Relaxed point defects in Ag2BeSiO4 (Pca21)

Each is one defect in a periodic cell, named by the atoms that it adds and removes. Nearby atoms may have rearranged, and its site needn't be the most stable one. Unless it was free, the lattice is the bulk crystal's, which may come from another functional.

O in place of one Be atom (Ag32Be15O65Si16, charge -1, atomic moments summing to 0.9 μB), loosely relaxed in r2SCAN:
128
Lattice="0 -9.8231 0 -10.0413 0 0 0 0 -14.4079" pbc="T T T"
Be -2.359 -2.473 -14.355
Be -2.583 -7.374 -14.288
Be -7.37 -2.426 -14.335
Ag -4.972 -0.037 -14.331
O -8.822 -6.584 -13.951
O -0.846 -2.202 -13.844
O -5.941 -2.955 -13.717
O -6.433 -7.844 -13.613
O -3.781 -7.842 -13.305
O -1.384 -6.805 -13.289
O -3.354 -2.879 -13.115
O -8.375 -2.043 -13.084
O -9.671 -8.798 -12.926
Si -9.883 -7.199 -12.87
Ag -7.431 -4.905 -12.732
Si -9.857 -2.617 -12.651
Ag -7.506 -9.683 -12.604
Si -5.196 -7.477 -12.607
Si -4.862 -2.559 -12.555
Ag -2.357 -4.836 -12.49
O -9.687 -4.228 -12.404
O -5.309 -5.894 -12.201
O -5.071 -1.004 -12.143
Ag -0.911 -9.676 -11.422
O -9.58 -6.591 -11.377
O -0.404 -2.058 -11.257
O -5.372 -8.354 -11.234
O -5.117 -3.477 -11.219
Ag -2.568 -7.464 -11.141
Be -9.768 -5.001 -10.954
Ag -7.469 -7.204 -10.878
Ag -7.421 -2.493 -10.878
Be -5.003 -5.044 -10.842
Be -4.998 -0.073 -10.821
Ag -2.59 -2.258 -10.717
O -8.729 -0.271 -10.707
O -3.563 -5.479 -10.217
O -1.065 -4.761 -10.141
O -3.579 -0.199 -10.063
O -8.532 -4.438 -9.99
O -8.386 -9.111 -9.736
O -6.112 -5.451 -9.695
O -6.12 -0.614 -9.738
O -1.345 -8.77 -9.481
Si -2.373 -4.955 -9.22
Ag -9.889 -2.506 -9.095
Ag -4.976 -7.316 -8.995
Ag -5.044 -2.554 -9.015
Ag -9.933 -7.251 -8.863
Si -7.451 -4.96 -8.899
Si -2.628 -9.533 -8.848
Si -7.255 -0.068 -8.749
O -2.798 -3.529 -8.532
O -8.052 -6.227 -8.051
O -2.064 -6.042 -8.029
O -8.022 -1.254 -7.974
O -3.357 -8.437 -7.88
O -7.015 -3.764 -7.879
O -2.116 -0.979 -7.949
O -6.816 -8.645 -7.826
Ag -4.872 -4.845 -7.386
Be -2.648 -2.401 -7.351
Ag -0.028 -0.118 -7.376
Ag -0.188 -4.952 -7.223
Be -7.573 -7.42 -7.036
Be -2.672 -7.206 -7.046
Be -7.672 -2.545 -7.041
Ag -5.008 -9.821 -6.933
O -4.184 -2.149 -6.763
O -8.935 -8.046 -6.362
O -9.099 -3.073 -6.423
O -3.901 -6.555 -6.191
O -1.686 -2.846 -6.124
O -1.541 -7.783 -6.012
O -6.561 -6.915 -5.89
O -6.671 -2.084 -5.83
Si -0.244 -2.586 -5.398
Si -5.111 -2.415 -5.437
Ag -2.495 -0.115 -5.398
Ag -7.632 -9.743 -5.31
Si -0.072 -7.533 -5.341
Ag -7.663 -4.88 -5.339
Ag -2.615 -4.806 -5.271
Si -5.087 -7.132 -5.222
O -9.903 -5.954 -4.985
O -4.963 -3.97 -5.019
O -0.07 -1.014 -5.009
O -4.756 -8.696 -4.91
O -4.631 -1.434 -4.219
O -9.994 -8.399 -3.963
O -0.187 -3.487 -4.038
O -5.089 -6.324 -3.82
Be -4.985 -9.749 -3.684
Ag -7.75 -2.392 -3.717
Ag -2.596 -7.542 -3.645
Ag -7.622 -7.281 -3.566
Be -0.153 -5.069 -3.64
Be -5.183 -4.738 -3.612
Be -0.113 -0.145 -3.616
Ag -2.58 -2.475 -3.494
O -6.519 -9.651 -3.184
O -6.658 -4.282 -3.062
O -1.655 -5.471 -3.021
O -1.532 -0.44 -2.864
O -4.028 -4.285 -2.579
O -8.94 -0.649 -2.626
O -3.96 -9.306 -2.494
O -9.021 -5.386 -2.539
Si -2.715 -4.951 -1.872
Si -7.639 -4.816 -1.863
Si -7.571 -0.035 -1.949
Ag -0.006 -2.592 -1.803
Ag -5.097 -2.348 -1.751
Si -2.606 -9.806 -1.718
Ag -5.107 -7.488 -1.709
Ag -0.172 -7.436 -1.743
O -7.949 -8.428 -1.294
O -6.857 -6.032 -1.106
O -2.065 -3.742 -1.003
O -3.138 -6.171 -0.881
O -6.985 -1.099 -0.859
O -2.018 -8.565 -0.841
O -7.998 -3.606 -0.842
O -3.009 -1.248 -0.778
Be -7.531 -7.254 -0.26
Ag -0.251 -4.905 -0.276
Ag -0.009 -0.201 -0.329
Ag -4.962 -4.951 -0.019

O in place of one Si atom (Ag32Be16O65Si15, charge +2, atomic moments summing to 3.8 μB), loosely relaxed in r2SCAN:
128
Lattice="0 -9.8231 0 -10.0413 0 0 0 0 -14.4079" pbc="T T T"
Be -2.289 -7.477 -14.391
Ag -5.255 -0.151 -14.377
Be -7.236 -7.125 -14.262
Ag -4.982 -4.996 -14.3
Be -2.542 -2.385 -14.344
O -0.839 -6.933 -13.859
O -5.863 -7.783 -13.703
O -1.253 -1.748 -13.565
O -8.658 -1.998 -13.531
O -6.314 -3.22 -13.425
O -3.66 -2.892 -13.294
O -3.259 -7.933 -13.166
O -8.324 -6.8 -13.112
Si -10.02 -2.284 -12.657
Si -4.723 -7.527 -12.552
Si -9.839 -7.253 -12.633
Ag -2.434 -4.964 -12.644
Ag -7.539 -0.098 -12.577
Si -5.071 -2.659 -12.495
Ag -2.407 -0.087 -12.484
Ag -7.564 -4.763 -12.357
O -9.826 -8.851 -12.315
O -0.228 -3.862 -12.281
O -5.319 -1.076 -12.159
O -4.675 -5.946 -12.149
O -0.219 -6.359 -11.329
O -9.92 -1.452 -11.258
O -5.045 -8.427 -11.231
O -5.039 -3.511 -11.11
Be -9.892 -9.696 -10.899
Ag -7.344 -7.568 -10.934
Be -0.098 -4.785 -10.9
Ag -2.498 -2.563 -10.883
Ag -2.405 -7.196 -10.768
Be -4.95 -5.097 -10.777
Be -4.992 -0.166 -10.818
Ag -7.545 -2.379 -10.715
O -8.725 -4.449 -10.161
O -3.516 -0.562 -10.209
O -6.356 -5.605 -10.092
O -8.527 -9.321 -10.049
O -1.143 -9.233 -10.023
O -1.324 -4.341 -9.873
O -3.738 -5.47 -9.76
O -6.122 -0.567 -9.674
Si -2.411 -9.785 -9.153
Si -7.569 -5.032 -9.157
Ag -0.034 -7.402 -9.013
Ag -0.031 -2.504 -9.006
Ag -5.169 -7.398 -8.931
Si -2.524 -4.859 -8.878
Ag -4.909 -2.465 -8.919
Si -7.492 -0.067 -8.925
O -3.022 -8.536 -8.299
O -8.153 -6.247 -8.237
O -7.026 -3.808 -8.218
O -8.163 -1.349 -8.152
O -1.934 -1.151 -8.123
O -3.057 -3.6 -7.972
O -1.969 -6.048 -7.889
O -7.1 -8.725 -7.839
Ag -4.898 -9.747 -7.365
Ag -9.98 -4.976 -7.258
Ag -5.205 -4.828 -7.259
Be -7.589 -2.603 -7.254
Be -7.78 -7.401 -7.152
Be -2.721 -7.35 -7.218
Ag -0.084 -0.104 -7.218
Be -2.512 -2.325 -7.123
O -4.185 -6.871 -6.601
O -9.197 -7.926 -6.46
O -8.81 -3.183 -6.308
O -6.418 -2.079 -6.274
O -3.786 -1.709 -6.206
O -6.779 -6.83 -5.956
O -1.382 -2.762 -6.04
O -1.796 -7.848 -5.942
Ag -2.515 -4.947 -5.587
Ag -7.571 -0.083 -5.583
Si -0.296 -7.532 -5.356
Si -5.268 -7.197 -5.422
Si -5.09 -2.276 -5.381
Ag -2.517 -0.043 -5.394
Si -9.971 -2.625 -5.302
Ag -7.5 -4.739 -5.211
O -5.275 -8.786 -5.03
O -0.215 -5.947 -4.998
O -4.77 -3.828 -4.997
O -9.674 -1.057 -4.922
O -4.912 -6.319 -4.086
O -0.092 -8.447 -3.994
Ag -7.904 -7.559 -3.968
O -5.294 -1.383 -3.99
O -10.025 -3.5 -3.924
Be -4.94 -9.674 -3.819
Ag -2.528 -2.677 -3.831
Ag -2.688 -7.189 -3.694
Be -4.958 -4.769 -3.697
Be -0.015 -5.089 -3.638
Be -0.128 -0.214 -3.613
Ag -7.383 -1.451 -3.08
O -1.622 -0.651 -3.049
O -8.635 -5.556 -2.923
O -6.315 -4.272 -2.896
O -3.904 -9.227 -2.77
O -1.279 -5.523 -2.663
O -3.686 -4.361 -2.641
O -6.522 -8.453 -2.519
O -9.221 -0.756 -2.355
Si -7.513 -4.891 -1.947
Si -2.675 -0.067 -1.915
Ag -9.987 -7.367 -1.781
Ag -0.274 -2.458 -1.788
Ag -4.824 -7.265 -1.688
Si -2.449 -4.942 -1.709
Ag -4.949 -2.814 -1.733
O -7.138 -9.112 -1.476
O -8.192 -3.69 -1.062
O -1.999 -8.727 -1.011
O -6.525 -1.671 -1.024
O -3.236 -1.311 -0.996
O -6.868 -5.966 -0.908
O -8.038 -8.308 -0.75
O -3.018 -6.159 -0.765
O -1.899 -3.676 -0.821
Ag -9.912 -9.796 -0.255
Ag -9.816 -4.899 -0.02
Be -7.469 -2.627 -0.046

O in place of one Si atom (Ag32Be16O65Si15, charge +1, atomic moments summing to 2.8 μB), loosely relaxed in r2SCAN:
128
Lattice="0 -9.8231 0 -10.0413 0 0 0 0 -14.4079" pbc="T T T"
Be -2.291 -7.471 -14.405
Ag -5.177 -0.144 -14.403
Be -7.217 -7.141 -14.27
Ag -4.985 -4.964 -14.295
Be -2.541 -2.377 -14.324
O -0.848 -6.932 -13.851
O -5.871 -7.798 -13.664
O -8.674 -2.017 -13.568
O -1.278 -1.757 -13.48
O -6.328 -3.222 -13.399
O -3.686 -2.853 -13.27
O -3.256 -7.928 -13.171
O -8.325 -6.795 -13.141
Ag -2.422 -4.953 -12.678
Ag -7.523 -0.1 -12.656
Si -9.831 -7.257 -12.643
Si -10.004 -2.294 -12.649
Si -4.714 -7.521 -12.543
Si -5.096 -2.64 -12.475
Ag -2.385 -0.052 -12.515
Ag -7.593 -4.762 -12.359
O -9.791 -8.859 -12.329
O -0.203 -3.875 -12.272
O -4.662 -5.935 -12.152
O -5.364 -1.061 -12.134
O -0.2 -6.375 -11.325
O -9.827 -1.462 -11.253
O -5.009 -8.411 -11.209
O -5.062 -3.5 -11.093
Ag -7.336 -7.586 -10.966
Be -9.859 -9.699 -10.905
Be -0.096 -4.793 -10.895
Ag -2.5 -2.567 -10.926
Ag -2.398 -7.182 -10.764
Be -4.959 -5.088 -10.78
Be -4.991 -0.156 -10.808
Ag -7.539 -2.361 -10.713
O -3.519 -0.585 -10.209
O -1.139 -9.264 -10.062
O -6.37 -5.607 -10.118
O -8.74 -4.449 -10.134
O -8.533 -9.286 -10.015
O -1.341 -4.341 -9.892
O -3.756 -5.455 -9.754
O -6.114 -0.526 -9.653
Si -2.404 -9.793 -9.174
Si -7.565 -5.033 -9.158
Ag -0.043 -7.416 -8.999
Ag -0.042 -2.502 -9.005
Ag -5.192 -7.39 -8.931
Si -2.535 -4.844 -8.882
Ag -4.914 -2.454 -8.912
Si -7.49 -0.047 -8.906
O -3.008 -8.522 -8.35
O -8.133 -6.244 -8.23
O -7.006 -3.806 -8.23
O -8.15 -1.344 -8.154
O -1.928 -1.141 -8.122
O -3.052 -3.585 -7.971
O -1.977 -6.035 -7.898
O -7.099 -8.724 -7.801
Ag -4.882 -9.736 -7.366
Ag -9.989 -4.988 -7.263
Be -7.582 -2.606 -7.262
Be -2.733 -7.349 -7.248
Ag -5.196 -4.809 -7.226
Ag -0.085 -0.12 -7.187
Be -7.78 -7.391 -7.138
Be -2.515 -2.309 -7.112
O -4.216 -6.901 -6.65
O -9.22 -7.904 -6.491
O -8.827 -3.184 -6.358
O -6.424 -2.109 -6.252
O -3.801 -1.689 -6.223
O -1.816 -7.845 -5.986
O -1.391 -2.744 -6.029
O -6.786 -6.823 -5.93
Ag -2.507 -4.934 -5.555
Ag -7.568 -0.098 -5.569
Si -0.325 -7.53 -5.386
Si -5.265 -7.202 -5.432
Si -5.082 -2.265 -5.367
Si -9.965 -2.638 -5.314
Ag -2.55 -0.022 -5.349
Ag -7.503 -4.707 -5.184
O -5.273 -8.785 -5.02
O -0.251 -5.953 -4.999
O -4.719 -3.81 -4.99
O -9.655 -1.077 -4.906
O -4.845 -6.315 -4.126
O -0.12 -8.445 -4.036
Ag -7.941 -7.59 -3.975
O -9.975 -3.545 -3.97
O -5.305 -1.38 -3.98
Be -4.992 -9.663 -3.776
Ag -2.657 -7.218 -3.659
Be -4.942 -4.772 -3.705
Ag -2.466 -2.682 -3.749
Be -0.02 -5.105 -3.629
Be -0.147 -0.216 -3.595
Ag -7.469 -1.437 -3.052
O -1.692 -0.584 -3.128
O -6.335 -4.34 -2.968
O -8.663 -5.606 -2.886
O -3.962 -9.222 -2.714
O -6.523 -8.476 -2.563
O -1.292 -5.493 -2.641
O -3.707 -4.362 -2.619
O -9.273 -0.632 -2.341
Si -7.491 -4.941 -1.964
Si -2.68 -0.053 -1.93
Ag -9.992 -7.407 -1.794
Ag -0.208 -2.563 -1.762
Ag -4.838 -7.25 -1.719
Si -2.471 -4.934 -1.681
Ag -4.978 -2.809 -1.733
O -7.086 -9.121 -1.475
O -1.989 -8.705 -1.039
O -8.117 -3.753 -1.043
O -6.541 -1.671 -1.011
O -3.196 -1.292 -0.981
O -6.815 -6.015 -0.938
O -7.996 -8.33 -0.759
O -3.035 -6.176 -0.763
O -1.966 -3.702 -0.741
Ag -9.893 -9.814 -0.288
Ag -9.827 -4.891 -0.051
Be -7.456 -2.639 -0.058

Ag in place of one O atom (Ag33Be16O63Si16, charge +1), relaxed in r2SCAN:
128
Lattice="0 -9.8231 0 -10.0413 0 0 0 0 -14.4079" pbc="T T T"
Be -2.336 -7.334 -14.323
Be -2.429 -2.378 -14.316
O -0.904 -6.778 -13.687
Be -7.007 -6.671 -13.716
O -6.069 -3.068 -13.671
O -5.996 -7.853 -13.552
O -1.059 -1.745 -13.626
O -8.456 -2.011 -13.242
O -3.333 -7.746 -13.094
O -3.453 -2.837 -13.12
O -8.334 -6.69 -12.944
Ag -7.583 -9.675 -12.78
Si -4.971 -2.544 -12.554
Si -9.939 -2.248 -12.576
Ag -2.393 -0.031 -12.557
Si -4.807 -7.465 -12.472
Si -9.874 -7.144 -12.504
Ag -2.39 -4.933 -12.527
Ag -7.542 -4.488 -12.351
O -5.183 -0.955 -12.257
O -9.903 -8.74 -12.202
O -5.124 -5.882 -12.239
O -0.107 -3.824 -12.195
O -0.184 -6.279 -11.17
O -5.189 -3.426 -11.2
O -10.008 -1.377 -11.2
O -5.034 -8.344 -11.134
Be -4.998 -4.999 -10.863
Ag -2.402 -2.464 -10.866
Be -4.972 -0.116 -10.859
Be -9.925 -9.633 -10.821
Ag -2.373 -7.37 -10.787
Be -10.031 -4.711 -10.803
Ag -7.53 -2.242 -10.757
Ag -7.36 -7.426 -10.731
O -3.529 -5.366 -10.227
O -3.519 -0.512 -10.198
O -8.574 -4.397 -10.104
O -8.553 -9.261 -10
O -1.155 -9.213 -9.871
O -6.189 -5.508 -9.857
O -1.169 -4.237 -9.79
O -6.162 -0.558 -9.814
Si -2.453 -9.811 -9.072
Si -2.493 -4.867 -9.066
Si -7.435 -9.822 -8.956
Si -7.469 -4.928 -9.02
Ag -4.989 -2.414 -8.975
Ag -9.984 -7.352 -8.949
Ag -4.959 -7.305 -8.913
Ag -9.963 -2.43 -8.933
O -3.081 -8.607 -8.16
O -3.18 -3.681 -8.193
O -8.056 -6.139 -8.089
O -2.044 -6.117 -8.107
O -6.982 -3.691 -8.066
O -8.048 -1.223 -8.069
O -1.996 -1.241 -8.117
O -6.928 -8.611 -7.987
Ag -0.09 -5.061 -7.273
Ag -0.084 -0.102 -7.303
Ag -5.018 -9.775 -7.236
Be -2.661 -7.341 -7.202
Ag -5.087 -4.84 -7.247
Be -2.653 -2.479 -7.236
Be -7.644 -7.427 -7.145
Be -7.623 -2.499 -7.149
O -9.046 -8.009 -6.51
O -4.034 -6.772 -6.463
O -3.975 -1.898 -6.469
O -8.99 -3.084 -6.443
O -1.601 -3.099 -6.148
O -1.642 -7.793 -6
O -6.652 -7.008 -5.894
O -6.598 -2.052 -5.94
Ag -7.623 -4.927 -5.574
Ag -7.665 -9.814 -5.463
Si -0.134 -7.575 -5.4
Ag -2.619 -5.021 -5.391
Si -0.186 -2.701 -5.434
Si -5.091 -2.349 -5.359
Ag -2.59 -0.109 -5.448
Si -5.126 -7.257 -5.339
O -0.229 -1.106 -5.118
O -4.866 -8.823 -4.994
O -9.959 -6.015 -4.997
O -4.968 -3.937 -5.006
O -9.988 -8.519 -4.08
O -10.027 -3.555 -4.054
O -4.948 -6.381 -3.968
O -4.812 -1.479 -4.013
Ag -7.666 -2.742 -3.852
Be -5.062 -9.752 -3.675
Ag -7.665 -7.428 -3.716
Ag -2.645 -7.402 -3.705
Ag -2.568 -2.486 -3.664
Be -0.194 -0.258 -3.744
Be -10.016 -5.123 -3.647
Be -5.01 -4.791 -3.626
O -6.647 -9.6 -3.212
O -8.996 -0.941 -2.872
O -1.604 -0.463 -2.915
O -1.319 -5.522 -2.768
O -8.701 -5.552 -2.715
O -6.335 -4.366 -2.734
O -3.688 -4.384 -2.75
O -4.015 -9.22 -2.51
Si -7.69 -0.379 -2.117
Ag -0.231 -7.468 -1.921
Si -2.669 -9.806 -1.771
Si -7.537 -4.902 -1.786
Si -2.486 -4.924 -1.797
Ag -4.93 -2.511 -1.765
Ag -0.207 -2.541 -1.796
Ag -5.078 -7.321 -1.745
O -6.994 -1.425 -1.107
Ag -7.849 -8.151 -1.012
O -2.011 -8.634 -0.844
O -3.027 -6.14 -0.83
O -8.15 -3.73 -0.844
O -1.976 -3.686 -0.849
O -3.126 -1.226 -0.815
O -6.931 -6.043 -0.737
Ag -9.891 -9.734 -0.215
Ag -5.234 -0.062 -0.134
Ag -9.974 -4.838 -0.038
Ag -4.733 -4.839 -0.001
Be -7.447 -2.541 -0.006

Ag in place of one O atom (Ag33Be16O63Si16, charge +3), loosely relaxed in r2SCAN:
128
Lattice="0 -9.8231 0 -10.0413 0 0 0 0 -14.4079" pbc="T T T"
Ag -4.748 -4.859 -14.374
Be -2.449 -2.367 -14.266
Be -7.193 -6.72 -13.772
O -1.103 -6.808 -13.68
O -6.125 -3.078 -13.653
O -1.134 -1.757 -13.509
O -3.578 -7.946 -13.422
O -8.53 -1.914 -13.434
O -6.266 -7.883 -13.316
O -8.55 -6.584 -13.117
O -3.515 -2.85 -13.117
Ag -7.522 -9.805 -12.774
Si -9.911 -2.248 -12.587
Ag -2.405 -9.768 -12.468
Si -4.852 -7.522 -12.499
Si -10.003 -7.133 -12.55
Ag -2.45 -4.985 -12.516
Si -5.022 -2.559 -12.537
O -9.914 -8.74 -12.265
Ag -7.544 -4.521 -12.307
O -4.963 -5.92 -12.241
O -10.034 -3.833 -12.225
O -5.214 -0.968 -12.221
O -0.295 -6.294 -11.197
O -5.261 -3.454 -11.193
O -9.839 -1.383 -11.214
O -4.858 -8.365 -11.119
Be -9.866 -9.637 -10.851
Be -5.013 -5.029 -10.85
Ag -2.405 -2.487 -10.929
Ag -7.422 -7.389 -10.755
Be -0.026 -4.724 -10.822
Be -4.92 -0.135 -10.818
Ag -2.487 -7.352 -10.699
Ag -7.523 -2.292 -10.658
O -3.464 -0.579 -10.167
O -8.483 -9.236 -10.067
O -3.61 -5.323 -10.081
O -8.644 -4.454 -10.071
O -1.106 -9.241 -9.917
O -6.272 -5.568 -9.94
O -1.231 -4.203 -9.858
O -6.094 -0.541 -9.752
Si -2.385 -9.819 -9.074
Si -7.419 -9.818 -8.968
Ag -9.981 -7.347 -8.963
Si -7.501 -4.971 -9.033
Si -2.492 -4.822 -9.012
Ag -4.884 -2.456 -8.979
Ag -5.032 -7.333 -8.897
Ag -10 -2.432 -8.95
O -3.014 -8.59 -8.2
O -8.062 -6.154 -8.053
O -1.992 -6.09 -8.096
O -6.966 -3.708 -8.134
O -8.071 -1.241 -8.133
O -1.919 -1.206 -8.06
O -3.073 -3.652 -8.038
O -6.971 -8.634 -7.938
Ag -4.959 -9.764 -7.307
Ag -0.111 -4.98 -7.285
Ag -5.105 -4.842 -7.278
Be -2.649 -7.327 -7.224
Be -7.604 -2.511 -7.223
Ag -0.097 -0.075 -7.225
Be -7.669 -7.441 -7.11
Be -2.571 -2.401 -7.131
O -4.074 -6.8 -6.534
O -9.074 -7.996 -6.448
O -8.943 -3.093 -6.449
O -3.902 -1.817 -6.381
O -1.662 -7.73 -5.969
O -6.564 -2.065 -6.01
O -1.516 -2.908 -5.935
O -6.672 -7.027 -5.843
Ag -7.64 -4.969 -5.691
Ag -7.641 -0.015 -5.602
Ag -2.585 -4.985 -5.506
Ag -2.59 -9.815 -5.443
Si -0.158 -7.506 -5.36
Si -5.119 -7.267 -5.358
Si -5.072 -2.338 -5.37
Si -0.021 -2.624 -5.342
O -4.886 -8.839 -5.001
O -9.971 -5.935 -5.002
O -4.943 -3.929 -5.045
O -9.88 -1.054 -4.945
O -0.014 -8.392 -3.987
O -4.869 -6.385 -3.998
O -9.756 -3.505 -3.973
O -4.963 -1.504 -3.968
Ag -7.507 -2.806 -3.923
Be -5.072 -9.752 -3.701
Ag -7.681 -7.494 -3.675
Ag -2.624 -7.266 -3.694
Be -4.963 -4.797 -3.669
Ag -2.586 -2.488 -3.745
Be -0.214 -0.13 -3.666
Be -9.954 -5.099 -3.63
O -6.714 -9.571 -3.232
O -1.698 -0.459 -3.07
O -6.322 -4.409 -2.768
O -3.658 -4.334 -2.805
O -8.67 -5.673 -2.694
O -1.254 -5.417 -2.733
O -4.091 -9.244 -2.484
Si -7.602 -0.801 -2.423
O -9.178 -0.585 -2.415
Si -2.677 -9.797 -1.848
Ag -5.14 -7.371 -1.768
Ag -0.12 -7.298 -1.768
Si -7.494 -4.978 -1.794
Si -2.49 -4.886 -1.811
Ag -0.294 -2.57 -1.826
Ag -4.811 -2.56 -1.7
O -6.934 -1.458 -1.146
O -1.931 -8.575 -1.044
Ag -7.759 -8.452 -0.978
O -3.091 -6.141 -0.941
O -8.122 -3.792 -0.886
O -6.864 -6.135 -0.775
O -2.022 -3.68 -0.801
O -3.056 -1.181 -0.818
Ag -0.043 -9.695 -0.064
Ag -5.125 -0.059 -0.081
Be -2.457 -7.361 -0.034
Ag -10.03 -4.808 -0.037
Be -7.463 -2.593 -0.036

Ag in place of one O atom (Ag33Be16O63Si16, charge +2, atomic moments summing to 0.8 μB), loosely relaxed in r2SCAN:
128
Lattice="0 -9.8231 0 -10.0413 0 0 0 0 -14.4079" pbc="T T T"
Be -2.305 -7.312 -14.374
Be -2.466 -2.386 -14.274
O -0.825 -6.819 -13.758
O -6.157 -3.014 -13.713
O -6.001 -8.011 -13.544
Be -6.789 -6.567 -13.516
O -8.594 -1.894 -13.457
O -1.197 -1.733 -13.462
O -3.322 -7.628 -13.128
O -3.554 -2.909 -13.144
O -8.277 -6.722 -12.957
Ag -7.505 -9.793 -12.622
Si -5.062 -2.561 -12.576
Si -9.946 -2.233 -12.582
Ag -2.408 -9.765 -12.518
Si -4.814 -7.535 -12.499
Si -9.819 -7.167 -12.536
Ag -2.354 -4.953 -12.546
O -5.433 -5.99 -12.358
Ag -7.676 -4.38 -12.397
O -9.868 -8.766 -12.216
O -0.022 -3.829 -12.242
O -5.196 -0.973 -12.226
O -5.355 -3.477 -11.257
O -0.197 -6.297 -11.224
O -9.856 -1.405 -11.182
O -4.917 -8.355 -11.12
Be -5.167 -5.041 -10.918
Ag -2.453 -2.462 -10.931
Be -9.875 -9.655 -10.813
Ag -2.355 -7.389 -10.761
Be -0.034 -4.729 -10.832
Be -4.935 -0.134 -10.83
Ag -7.392 -7.435 -10.703
Ag -7.571 -2.284 -10.616
O -3.683 -5.374 -10.287
O -3.483 -0.559 -10.194
O -8.514 -9.245 -9.999
O -8.703 -4.412 -10.005
O -1.317 -4.247 -9.966
O -1.115 -9.269 -9.867
O -6.321 -5.547 -9.898
O -6.118 -0.532 -9.778
Si -2.593 -4.878 -9.158
Si -2.424 -0.022 -9.064
Si -7.547 -4.956 -8.989
Ag -4.983 -2.464 -9.015
Si -7.407 -9.809 -8.936
Ag -9.966 -7.356 -8.946
Ag -5.007 -7.307 -8.902
Ag -0.033 -2.487 -8.911
O -3.06 -8.629 -8.182
O -2.08 -6.137 -8.239
O -3.177 -3.708 -8.184
O -6.995 -3.706 -8.085
O -1.992 -1.263 -8.078
O -8.039 -1.221 -8.088
O -8.093 -6.145 -8.007
O -6.926 -8.601 -7.95
Be -2.662 -7.337 -7.263
Ag -0.21 -5.052 -7.284
Ag -0.072 -0.098 -7.304
Ag -5.006 -9.778 -7.239
Ag -5.128 -4.844 -7.243
Be -7.656 -2.513 -7.178
Be -2.676 -2.488 -7.2
Be -7.642 -7.437 -7.076
O -4.048 -6.781 -6.519
O -9.062 -3.077 -6.536
O -4.014 -1.904 -6.468
O -9.022 -8.049 -6.434
O -1.62 -7.706 -6.054
O -1.629 -3.048 -6.027
O -6.652 -2.104 -5.934
O -6.645 -7.026 -5.819
Ag -7.619 -4.919 -5.602
Ag -2.598 -5.061 -5.462
Ag -7.697 -0.046 -5.515
Ag -2.58 -0.039 -5.494
Si -0.134 -7.533 -5.388
Si -0.149 -2.672 -5.417
Si -5.131 -2.358 -5.361
Si -5.093 -7.259 -5.342
O -0.132 -1.078 -5.073
O -4.808 -8.822 -4.99
O -9.901 -5.977 -5
O -4.973 -3.939 -5.005
O -9.858 -3.526 -4.051
O -0.069 -8.442 -4.029
O -4.835 -6.383 -3.979
O -4.908 -1.475 -4.008
Ag -7.608 -2.775 -3.794
Be -5.072 -9.738 -3.692
Ag -2.594 -7.357 -3.666
Ag -2.597 -2.441 -3.744
Be -0.262 -0.192 -3.721
Ag -7.612 -7.46 -3.561
Be -9.889 -5.103 -3.644
Be -4.904 -4.792 -3.634
O -6.704 -9.536 -3.28
O -1.708 -0.447 -2.988
O -3.522 -4.383 -2.851
O -8.511 -5.585 -2.754
O -1.127 -5.473 -2.683
O -9.134 -0.749 -2.693
O -6.166 -4.358 -2.643
O -4.095 -9.232 -2.457
Si -7.694 -0.324 -2.159
Ag -0.114 -7.438 -1.861
Si -2.709 -9.805 -1.783
Si -2.379 -4.895 -1.815
Ag -4.857 -2.528 -1.774
Ag -0.254 -2.53 -1.832
Ag -5.101 -7.296 -1.746
Si -7.398 -4.918 -1.747
O -7 -1.38 -1.182
O -1.993 -8.636 -0.886
O -2.96 -6.128 -0.895
O -8.134 -3.72 -0.931
Ag -7.84 -8.196 -0.754
O -1.946 -3.666 -0.81
O -3.122 -1.229 -0.807
O -6.8 -6.001 -0.637
Ag -5.206 -0.126 -0.153
Ag -9.991 -9.76 -0.132
Ag -9.89 -4.879 -0.091
Be -7.496 -2.498 -0.089
Ag -4.631 -4.812 -0.013
